Relaxed surfaces of CdIn4P4S (R3m)

Miller indices refer to the conventional cell with roughly a = 4.2 Å, c = 51.6 Å. A slab's termination, or an adsorbate's site, needn't be the most stable one. Unless it was free, the lattice is the bulk crystal's, which may come from another functional.

A (0 1 -1 20) slab (5 Cd, 20 In, 20 P and 5 S atoms), relaxed in r2SCAN+rVV10 with the first 10 atoms held:
50
Lattice="4.117 0 0 0 29.1361 0 0 0 22.7325" pbc="T T F"
S 0 13.107 11.314
P 0 1.503 11.384
In 2.059 2.949 11.37
P 0 7.329 11.382
In 2.059 8.767 11.356
Cd 2.059 14.638 11.419
P 0 18.986 11.387
In 2.059 20.435 11.376
P 0 24.814 11.387
In 2.059 26.26 11.372
P 0 7.169 6.946
P 0 1.347 6.96
P 0 13.031 6.979
S 0 18.745 6.955
P 0 24.616 6.985
In 2.059 2.587 7.605
In 2.059 8.42 7.598
In 2.059 14.279 7.646
Cd 2.059 20.022 7.57
In 2.059 25.853 7.618
In 0 0.077 9.206
In 0 5.92 9.188
In 0 11.75 9.183
Cd 0 17.698 9.225
In 0 23.329 9.232
P 2.059 4.455 9.306
P 2.059 10.27 9.306
S 2.059 16.071 9.284
P 2.059 21.862 9.271
P 2.059 27.75 9.293
S 2.059 10.298 13.342
In 0 0.074 13.549
P 2.059 4.415 13.494
In 0 5.858 13.475
P 2.059 16.082 13.466
In 0 17.575 13.539
P 2.059 21.928 13.468
P 2.059 27.75 13.46
Cd 0 11.907 13.626
In 0 23.399 13.557
Cd 2.059 8.504 15.034
In 2.059 2.542 15.19
In 2.059 14.258 15.182
In 2.059 20.061 15.153
In 2.059 25.89 15.167
S 0 7.24 15.588
P 0 1.304 15.823
P 0 18.806 15.801
P 0 24.651 15.817
P 0 13.002 15.878

A (11-20) slab (5 Cd, 20 In, 20 P and 5 S atoms), relaxed in r2SCAN+rVV10:
50
Lattice="7.1309 0 0 2.377 16.8498 0 0 0 22.614" pbc="T T F"
P 7.218 2.576 6.859
P 4.833 5.911 6.877
P 2.463 9.268 6.869
P 7.234 12.633 6.857
S 4.693 15.83 7.048
In 5.007 3.488 7.543
In 2.621 6.844 7.535
In 7.383 10.203 7.529
Cd 0.153 0.218 7.557
In 5.018 13.484 7.555
In 1.073 3.235 9.123
In 5.825 6.599 9.135
In 3.44 9.953 9.135
In 8.19 13.331 9.128
Cd 5.831 16.755 9.15
P 3.474 2.407 9.211
P 1.096 5.793 9.219
P 5.848 9.159 9.215
P 3.453 12.508 9.23
S 8.224 15.821 9.241
P 7.087 2.458 11.307
In 4.664 3.236 11.307
P 4.699 5.809 11.307
In 2.287 6.61 11.307
P 2.317 9.174 11.307
In 7.039 9.983 11.307
P 7.075 12.552 11.307
In 4.658 13.319 11.307
S 4.679 15.82 11.307
Cd 9.413 16.804 11.307
P 3.474 2.407 13.403
P 1.096 5.793 13.395
P 5.848 9.159 13.399
P 3.453 12.508 13.384
S 8.224 15.821 13.373
In 1.073 3.235 13.491
In 5.825 6.599 13.479
In 3.44 9.953 13.479
In 8.19 13.331 13.486
Cd 5.831 16.755 13.464
Cd 0.153 0.218 15.057
In 5.007 3.488 15.072
In 2.621 6.844 15.08
In 7.383 10.203 15.085
In 5.018 13.484 15.059
S 4.693 15.83 15.566
P 4.833 5.911 15.737
P 2.463 9.268 15.745
P 7.218 2.576 15.755
P 7.234 12.633 15.757

A (11-23) slab (5 Cd, 20 In, 20 P and 5 S atoms), relaxed in r2SCAN+rVV10 with the first 18 atoms held:
50
Lattice="7.1309 0 0 -1.1885 16.9751 0 0 0 24.2884" pbc="T T F"
S 4.754 15.258 10.448
Cd 2.377 16.221 10.566
P 3.565 1.717 10.868
In 1.188 2.539 10.968
P 1.188 5.062 11.277
In 5.942 5.88 11.377
P 5.942 8.403 11.685
In 3.565 9.222 11.785
P 3.565 11.746 12.093
In 1.188 12.551 12.191
S 1.188 15.008 12.492
Cd 5.942 15.972 12.609
P 0 1.467 12.911
In 4.754 2.29 13.012
P 4.754 4.813 13.32
In 2.377 5.631 13.42
P 2.377 8.153 13.728
In 0 8.973 13.828
P 1.338 5.436 6.875
P 6.095 9.042 7.305
In 6.435 6.544 7.574
P 3.744 12.323 7.71
In 3.874 9.812 8.102
S 1.278 15.522 8.35
In 1.551 13.117 8.515
P 0.292 2.14 8.575
Cd -0.884 16.682 8.952
In 2.274 5.96 9.09
P 4.767 5.353 9.164
In 5.19 2.878 9.291
P 2.373 8.539 9.649
In -0.011 9.407 9.604
In 4.714 12.781 10.02
P -0.026 11.945 10.056
P -0.037 11.514 14.154
In 4.681 12.274 14.336
S 4.757 14.79 14.585
Cd 2.329 15.623 14.691
P 3.374 1.182 14.893
In 1.031 2.324 15.11
In 6.29 5.724 15.115
In 3.906 8.989 15.519
P 1.388 4.746 15.64
P 6.143 8.049 16.033
In 1.53 12.204 15.95
Cd -0.826 15.779 16.336
In 5.147 1.306 16.517
P 3.757 11.312 16.523
S 1.285 14.515 16.753
P 0.239 1.107 17.338

A (0 1 -1 20) slab (8 Cd, 32 In, 32 P and 8 S atoms), relaxed in r2SCAN+rVV10 with the first 32 atoms held:
80
Lattice="4.117 0 0 0 29.1361 0 0 0 28.9183" pbc="T T F"
P 0 1.503 11.384
In 2.059 2.949 11.37
P 0 7.329 11.382
Cd 2.059 14.638 11.419
P 0 18.986 11.387
In 2.059 20.435 11.376
P 0 24.814 11.387
In 2.059 26.26 11.372
In 0 0.041 13.432
P 2.059 4.42 13.444
In 0 5.858 13.418
S 2.059 10.199 13.376
P 2.059 16.078 13.449
In 0 17.527 13.438
P 2.059 21.905 13.449
In 0 23.351 13.434
P 2.059 27.73 13.446
Cd 0 11.73 13.481
S 0 7.29 15.438
P 0 1.511 15.506
In 2.059 2.949 15.48
Cd 2.059 8.821 15.542
P 0 13.169 15.511
In 2.059 14.618 15.5
P 0 18.996 15.511
In 2.059 20.443 15.496
P 0 24.821 15.508
In 2.059 26.268 15.494
In 0 0.041 17.542
S 2.059 4.381 17.5
In 0 17.534 17.558
In 0 23.359 17.556
P 0 7.119 6.937
P 0 13.056 6.929
P 0 1.332 6.954
S 0 18.759 6.955
P 0 24.624 6.978
In 2.059 2.58 7.6
In 2.059 8.376 7.579
In 2.059 14.284 7.629
Cd 2.059 20.024 7.575
In 2.059 25.859 7.619
In 0 11.729 9.109
In 0 0.082 9.204
In 0 5.918 9.208
Cd 0 17.69 9.219
In 0 23.333 9.22
P 2.059 4.44 9.301
P 2.059 10.253 9.258
S 2.059 16.075 9.275
P 2.059 21.868 9.275
P 2.059 27.749 9.3
S 0 13.066 11.245
In 2.059 8.796 11.348
Cd 0 5.948 17.621
P 2.059 10.204 17.632
In 0 11.691 17.57
P 2.059 16.051 17.63
P 2.059 21.882 17.636
P 2.059 27.712 17.636
S 0 1.571 19.536
P 0 7.335 19.699
P 0 13.163 19.673
P 0 18.99 19.677
P 0 24.801 19.713
In 2.059 26.244 19.729
Cd 2.059 3.163 19.812
In 2.059 8.82 19.805
In 2.059 14.639 19.788
In 2.059 20.455 19.79
Cd 0 28.909 21.229
In 0 5.486 21.397
In 0 11.312 21.375
In 0 17.126 21.373
In 0 22.924 21.403
S 2.059 27.663 21.818
P 2.059 15.886 22.041
P 2.059 4.234 22.081
P 2.059 10.067 22.051
P 2.059 21.692 22.059

A (11-20) slab (8 Cd, 32 In, 32 P and 8 S atoms), relaxed in r2SCAN+rVV10 with the first 40 atoms held:
80
Lattice="7.1309 0 0 2.377 16.8498 0 0 0 28.7895" pbc="T T F"
P 7.131 2.484 11.307
In 4.754 3.313 11.307
P 4.754 5.854 11.307
In 2.377 6.678 11.307
P 2.377 9.22 11.307
In 7.131 10.045 11.307
P 7.131 12.588 11.307
In 4.754 13.398 11.307
S 4.754 15.874 11.307
Cd 2.377 16.845 11.307
P 3.565 2.484 13.366
In 1.188 3.313 13.366
P 1.188 5.854 13.366
In 5.942 6.678 13.366
P 5.942 9.22 13.366
In 3.565 10.045 13.366
P 3.565 12.588 13.366
In 8.319 13.398 13.366
S 8.319 15.874 13.366
Cd 5.942 16.845 13.366
P 7.131 2.484 15.424
In 4.754 3.313 15.424
P 4.754 5.854 15.424
In 2.377 6.678 15.424
P 2.377 9.22 15.424
In 7.131 10.045 15.424
P 7.131 12.588 15.424
In 4.754 13.398 15.424
S 4.754 15.874 15.424
Cd 2.377 16.845 15.424
P 3.565 2.484 17.483
In 1.188 3.313 17.483
P 1.188 5.854 17.483
In 5.942 6.678 17.483
P 5.942 9.22 17.483
In 3.565 10.045 17.483
P 3.565 12.588 17.483
In 8.319 13.398 17.483
S 8.319 15.874 17.483
Cd 5.942 16.845 17.483
P 7.29 2.621 6.867
P 4.905 5.962 6.88
P 2.536 9.316 6.874
P 7.306 12.68 6.859
S 4.761 15.881 7.048
In 5.078 3.537 7.541
In 2.689 6.889 7.538
In 7.452 10.248 7.527
Cd 0.22 0.263 7.572
In 5.091 13.536 7.559
In 1.14 3.28 9.134
In 5.897 6.651 9.137
In 3.516 10.006 9.138
In 8.261 13.37 9.131
Cd 5.903 16.819 9.138
P 3.548 2.468 9.219
P 1.169 5.842 9.229
P 5.924 9.211 9.222
P 3.531 12.563 9.241
S 8.29 15.863 9.253
P 7.096 12.563 19.549
S 4.725 15.863 19.537
P 7.113 2.468 19.571
P 4.735 5.842 19.56
P 2.359 9.211 19.568
In 4.705 3.28 19.656
In 2.331 6.651 19.652
In 7.081 10.006 19.652
In 4.696 13.37 19.658
Cd 9.469 16.819 19.651
Cd 3.786 0.263 21.217
In 1.513 3.537 21.249
In 8.656 13.536 21.23
In 6.255 6.889 21.251
In 3.887 10.248 21.262
S 8.327 15.881 21.742
P 3.725 2.621 21.922
P 1.34 5.962 21.91
P 6.101 9.316 21.915
P 3.74 12.68 21.93

A (11-20) slab with H added as an adsorbate (4 Cd, 1 H, 16 In, 16 P and 4 S atoms), relaxed in r2SCAN with the first 20 atoms held:
41
Lattice="7.2259 0 0 2.4086 17.0639 0 0 0 20.6378" pbc="T T F"
P 7.248 2.568 5.688
P 4.834 5.943 5.694
P 2.44 9.345 5.705
P 7.263 12.748 5.664
S 4.7 15.986 5.875
Cd 0.136 0.202 6.42
In 5.046 3.519 6.408
In 2.635 6.914 6.411
In 7.46 10.318 6.391
In 5.071 13.644 6.444
In 1.093 3.28 7.887
In 5.915 6.691 7.882
In 3.5 10.092 7.904
In 8.327 13.503 7.856
Cd 5.926 16.992 7.878
P 3.508 2.441 8.084
P 1.1 5.86 8.098
P 5.917 9.266 8.073
P 3.501 12.664 8.127
S 8.314 16.002 8.094
P 7.125 12.672 10.027
S 4.712 15.978 10.045
P 7.12 2.406 10.062
In 4.753 3.344 10.13
P 4.723 5.897 10.084
P 2.313 9.282 10.082
In 2.288 6.716 10.247
In 7.099 10.09 10.237
In 4.697 13.443 10.293
Cd 9.544 16.932 10.255
In 8.7 13.581 11.739
Cd 6.258 16.974 11.74
In 1.205 3.661 11.76
In 6.239 6.995 11.77
In 3.842 10.316 11.79
P 3.391 2.369 12.109
S 8.425 15.966 12.362
P 1.224 6.022 12.503
P 6.066 9.393 12.478
P 3.676 12.741 12.525
H 4.072 2.891 13.234

A (11-20) slab with H added as an adsorbate (4 Cd, 1 H, 16 In, 16 P and 4 S atoms), relaxed in r2SCAN with the first 20 atoms held:
41
Lattice="7.2259 0 0 2.4086 17.0639 0 0 0 20.6378" pbc="T T F"
P 7.248 2.568 5.688
P 4.834 5.943 5.694
P 2.44 9.345 5.705
P 7.263 12.748 5.664
S 4.7 15.986 5.875
Cd 0.136 0.202 6.42
In 5.046 3.519 6.408
In 2.635 6.914 6.411
In 7.46 10.318 6.391
In 5.071 13.644 6.444
In 1.093 3.28 7.887
In 5.915 6.691 7.882
In 3.5 10.092 7.904
In 8.327 13.503 7.856
Cd 5.926 16.992 7.878
P 3.508 2.441 8.084
P 1.1 5.86 8.098
P 5.917 9.266 8.073
P 3.501 12.664 8.127
S 8.314 16.002 8.094
P 7.119 2.391 10.025
P 4.716 5.851 10.033
P 7.172 12.733 10.032
S 4.731 16.001 10.035
P 2.309 9.279 10.075
In 7.106 10.177 10.226
In 4.701 3.263 10.252
In 2.296 6.709 10.258
In 4.718 13.469 10.299
Cd 9.545 16.891 10.294
In 1.399 3.503 11.695
In 6.243 6.941 11.702
Cd 3.81 0.119 11.752
In 3.844 10.367 11.779
In 8.327 13.463 12.238
S 8.35 15.993 12.285
P 3.599 2.531 12.407
P 1.208 5.924 12.424
P 6.063 9.352 12.413
P 3.583 12.768 12.425
H 7.362 12.892 13.556

A (11-20) slab with H added as an adsorbate (4 Cd, 1 H, 16 In, 16 P and 4 S atoms), relaxed in r2SCAN with the first 20 atoms held:
41
Lattice="7.2259 0 0 2.4086 17.0639 0 0 0 20.6378" pbc="T T F"
P 7.248 2.568 5.688
P 4.834 5.943 5.694
P 2.44 9.345 5.705
P 7.263 12.748 5.664
S 4.7 15.986 5.875
Cd 0.136 0.202 6.42
In 5.046 3.519 6.408
In 2.635 6.914 6.411
In 7.46 10.318 6.391
In 5.071 13.644 6.444
In 1.093 3.28 7.887
In 5.915 6.691 7.882
In 3.5 10.092 7.904
In 8.327 13.503 7.856
Cd 5.926 16.992 7.878
P 3.508 2.441 8.084
P 1.1 5.86 8.098
P 5.917 9.266 8.073
P 3.501 12.664 8.127
S 8.314 16.002 8.094
P 4.716 5.881 10.047
P 7.14 12.724 10.033
S 4.673 15.95 10.025
P 7.128 2.47 10.08
P 2.322 9.303 10.087
Cd 9.574 17.024 10.129
In 4.706 3.314 10.24
In 2.306 6.737 10.245
In 7.118 10.158 10.2
In 4.676 13.402 10.324
Cd 3.512 0.335 11.618
In 1.435 3.591 11.734
In 6.267 6.951 11.712
In 3.894 10.316 11.795
S 8.098 15.871 11.979
In 8.383 13.111 12.29
P 1.235 5.989 12.447
P 6.117 9.361 12.423
P 3.633 2.621 12.465
P 3.71 12.71 12.561
H 8.629 16.43 13.081

A (11-20) slab (4 Cd, 16 In, 16 P and 4 S atoms), relaxed in r2SCAN with the first 20 atoms held:
40
Lattice="7.2259 0 0 2.4086 17.0639 0 0 0 20.6378" pbc="T T F"
P 7.248 2.568 5.688
P 4.834 5.943 5.694
P 2.44 9.345 5.705
P 7.263 12.748 5.664
S 4.7 15.986 5.875
Cd 0.136 0.202 6.42
In 5.046 3.519 6.408
In 2.635 6.914 6.411
In 7.46 10.318 6.391
In 5.071 13.644 6.444
In 1.093 3.28 7.887
In 5.915 6.691 7.882
In 3.5 10.092 7.904
In 8.327 13.503 7.856
Cd 5.926 16.992 7.878
P 3.508 2.441 8.084
P 1.1 5.86 8.098
P 5.917 9.266 8.073
P 3.501 12.664 8.127
S 8.314 16.002 8.094
P 4.713 5.862 10.04
P 7.115 12.664 10.013
S 4.706 16.003 10.047
P 7.12 2.443 10.055
P 2.304 9.266 10.066
In 7.113 10.091 10.235
In 4.705 3.283 10.252
In 2.302 6.692 10.258
In 4.714 13.503 10.283
Cd 9.545 16.995 10.258
Cd 3.755 0.208 11.72
In 1.43 3.52 11.732
In 6.247 6.916 11.728
In 3.847 10.32 11.748
In 8.684 13.648 11.694
S 8.319 15.99 12.262
P 1.218 5.945 12.446
P 6.052 9.347 12.436
P 3.633 2.572 12.453
P 3.65 12.749 12.476

A (11-20) slab (4 Cd, 16 In, 16 P and 4 S atoms), relaxed in HSE06+D4 with the first 20 atoms held:
40
Lattice="7.2259 0 0 2.4086 17.0639 0 0 0 20.6378" pbc="T T F"
P 7.248 2.568 5.688
P 4.834 5.943 5.694
P 2.44 9.345 5.705
P 7.263 12.748 5.664
S 4.7 15.986 5.875
Cd 0.136 0.202 6.42
In 5.046 3.519 6.408
In 2.635 6.914 6.411
In 7.46 10.318 6.391
In 5.071 13.644 6.444
In 1.093 3.28 7.887
In 5.915 6.691 7.882
In 3.5 10.092 7.904
In 8.327 13.503 7.856
Cd 5.926 16.992 7.878
P 3.508 2.441 8.084
P 1.1 5.86 8.098
P 5.917 9.266 8.073
P 3.501 12.664 8.127
S 8.314 16.002 8.094
P 7.115 2.443 10.026
P 4.707 5.86 10.01
P 2.299 9.264 10.035
P 7.114 12.659 9.983
S 4.7 15.993 10.009
In 4.714 3.291 10.214
In 2.311 6.701 10.22
In 7.123 10.096 10.198
In 4.728 13.505 10.245
Cd 9.552 16.997 10.216
Cd 3.749 0.206 11.65
In 8.693 13.651 11.631
In 1.437 3.53 11.664
In 6.251 6.921 11.661
In 3.852 10.323 11.682
S 8.307 15.982 12.192
P 3.626 2.57 12.386
P 1.212 5.946 12.38
P 6.045 9.343 12.37
P 3.647 12.743 12.41

A (11-20) slab with H added as an adsorbate (4 Cd, 1 H, 16 In, 16 P and 4 S atoms), relaxed in HSE06+D4 with the first 20 atoms held:
41
Lattice="7.2259 0 0 2.4086 17.0639 0 0 0 20.6378" pbc="T T F"
P 7.248 2.568 5.688
P 4.834 5.943 5.694
P 2.44 9.345 5.705
P 7.263 12.748 5.664
S 4.7 15.986 5.875
Cd 0.136 0.202 6.42
In 5.046 3.519 6.408
In 2.635 6.914 6.411
In 7.46 10.318 6.391
In 5.071 13.644 6.444
In 1.093 3.28 7.887
In 5.915 6.691 7.882
In 3.5 10.092 7.904
In 8.327 13.503 7.856
Cd 5.926 16.992 7.878
P 3.508 2.441 8.084
P 1.1 5.86 8.098
P 5.917 9.266 8.073
P 3.501 12.664 8.127
S 8.314 16.002 8.094
P 7.114 2.401 10.039
P 7.123 12.676 10.003
S 4.704 15.978 10.012
In 4.763 3.344 10.1
P 4.72 5.889 10.06
P 2.305 9.278 10.058
In 2.306 6.726 10.207
In 7.118 10.112 10.195
Cd 9.544 16.926 10.217
In 4.71 13.465 10.253
In 1.218 3.665 11.695
In 6.24 6.992 11.716
In 3.841 10.313 11.742
In 8.68 13.559 11.734
Cd 6.243 16.958 11.707
P 3.394 2.367 12.05
S 8.415 15.95 12.298
P 1.226 6.022 12.436
P 6.07 9.392 12.409
P 3.681 12.736 12.459
H 4.061 2.895 13.183

A (11-20) slab with H added as an adsorbate (4 Cd, 1 H, 16 In, 16 P and 4 S atoms, net moment 1 μB), relaxed in HSE06+D4 with the first 20 atoms held:
41
Lattice="7.2259 0 0 2.4086 17.0639 0 0 0 20.6378" pbc="T T F"
P 7.248 2.568 5.688
P 4.834 5.943 5.694
P 2.44 9.345 5.705
P 7.263 12.748 5.664
S 4.7 15.986 5.875
Cd 0.136 0.202 6.42
In 5.046 3.519 6.408
In 2.635 6.914 6.411
In 7.46 10.318 6.391
In 5.071 13.644 6.444
In 1.093 3.28 7.887
In 5.915 6.691 7.882
In 3.5 10.092 7.904
In 8.327 13.503 7.856
Cd 5.926 16.992 7.878
P 3.508 2.441 8.084
P 1.1 5.86 8.098
P 5.917 9.266 8.073
P 3.501 12.664 8.127
S 8.314 16.002 8.094
P 7.114 2.403 10.027
P 7.133 12.658 9.995
S 4.718 15.949 9.998
In 4.77 3.365 10.089
P 4.723 5.903 10.054
P 2.312 9.288 10.053
In 2.303 6.737 10.208
In 7.101 10.083 10.213
Cd 9.578 16.932 10.205
In 4.714 13.414 10.264
In 8.765 13.6 11.61
Cd 6.274 16.961 11.648
In 1.245 3.671 11.654
In 6.274 7.002 11.688
In 3.899 10.326 11.681
P 3.405 2.359 12.024
S 8.434 15.961 12.277
P 1.237 6.008 12.434
P 6.078 9.373 12.436
P 3.684 12.719 12.479
H 4.059 2.873 13.167

A (11-20) slab (5 Cd, 20 In, 20 P and 5 S atoms), relaxed in r2SCAN:
50
Lattice="7.2259 0 0 2.4086 17.0639 0 0 0 22.7237" pbc="T T F"
P 7.287 2.598 6.951
P 4.876 5.973 6.969
P 2.476 9.371 6.963
P 7.313 12.778 6.952
S 4.743 16.017 7.147
Cd 0.166 0.221 7.625
In 5.073 3.537 7.624
In 2.66 6.934 7.618
In 7.487 10.335 7.613
In 5.094 13.661 7.64
In 1.093 3.285 9.189
In 5.915 6.692 9.201
In 3.503 10.089 9.202
In 8.318 13.511 9.195
Cd 5.931 16.984 9.215
P 3.51 2.44 9.272
P 1.105 5.864 9.28
P 5.923 9.272 9.276
P 3.499 12.664 9.29
S 8.333 16.017 9.298
P 7.169 2.485 11.362
In 4.731 3.286 11.362
P 4.754 5.882 11.362
In 2.325 6.701 11.362
P 2.344 9.288 11.362
In 7.143 10.116 11.362
P 7.166 12.709 11.362
In 4.732 13.497 11.362
S 4.739 16.013 11.362
Cd 9.554 17.023 11.362
P 1.105 5.864 13.444
P 5.923 9.272 13.448
P 3.499 12.664 13.434
S 8.333 16.017 13.426
P 3.51 2.44 13.452
In 1.093 3.285 13.534
In 5.915 6.692 13.523
In 3.503 10.089 13.522
In 8.318 13.511 13.528
Cd 5.931 16.984 13.509
Cd 0.166 0.221 15.098
In 5.073 3.537 15.1
In 2.66 6.934 15.105
In 7.487 10.335 15.111
In 5.094 13.661 15.084
S 4.743 16.017 15.577
P 7.287 2.598 15.773
P 4.876 5.973 15.755
P 2.476 9.371 15.76
P 7.313 12.778 15.772

A (11-20) slab with CO added as an adsorbate (1 C, 5 Cd, 20 In, 1 O, 20 P and 5 S atoms), relaxed in r2SCAN with the first 30 atoms held:
52
Lattice="7.2259 0 0 2.4086 17.0639 0 0 0 22.7237" pbc="T T F"
P 7.287 2.598 5.701
P 4.876 5.973 5.719
P 2.476 9.371 5.713
P 7.313 12.778 5.702
S 4.743 16.017 5.897
Cd 0.166 0.221 6.375
In 5.073 3.537 6.374
In 2.66 6.934 6.368
In 7.487 10.335 6.363
In 5.094 13.661 6.39
In 1.093 3.285 7.939
In 8.318 13.511 7.945
P 3.51 2.44 8.022
P 1.105 5.864 8.03
In 5.915 6.692 7.951
P 5.923 9.272 8.026
In 3.503 10.089 7.952
P 3.499 12.664 8.04
S 8.333 16.017 8.048
Cd 5.931 16.984 7.965
P 7.169 2.485 10.112
In 4.731 3.286 10.112
P 4.754 5.882 10.112
In 2.325 6.701 10.112
P 2.344 9.288 10.112
In 7.143 10.116 10.112
P 7.166 12.709 10.112
In 4.732 13.497 10.112
S 4.739 16.013 10.112
Cd 9.554 17.023 10.112
P 3.515 2.447 12.208
P 1.107 5.866 12.197
P 5.922 9.279 12.181
P 3.496 12.662 12.187
S 8.329 16.008 12.173
In 1.096 3.287 12.283
In 5.919 6.706 12.261
In 3.497 10.086 12.274
In 8.31 13.493 12.289
Cd 5.934 16.989 12.256
Cd 0.155 0.22 13.834
In 5.088 13.668 13.835
In 5.083 3.544 13.851
In 2.662 6.94 13.854
In 7.414 10.292 13.947
S 4.738 16.025 14.323
P 7.291 2.594 14.524
P 4.883 5.986 14.5
P 2.47 9.372 14.511
P 7.3 12.775 14.531
C 6.153 9.394 16.025
O 5.8 9.108 17.051
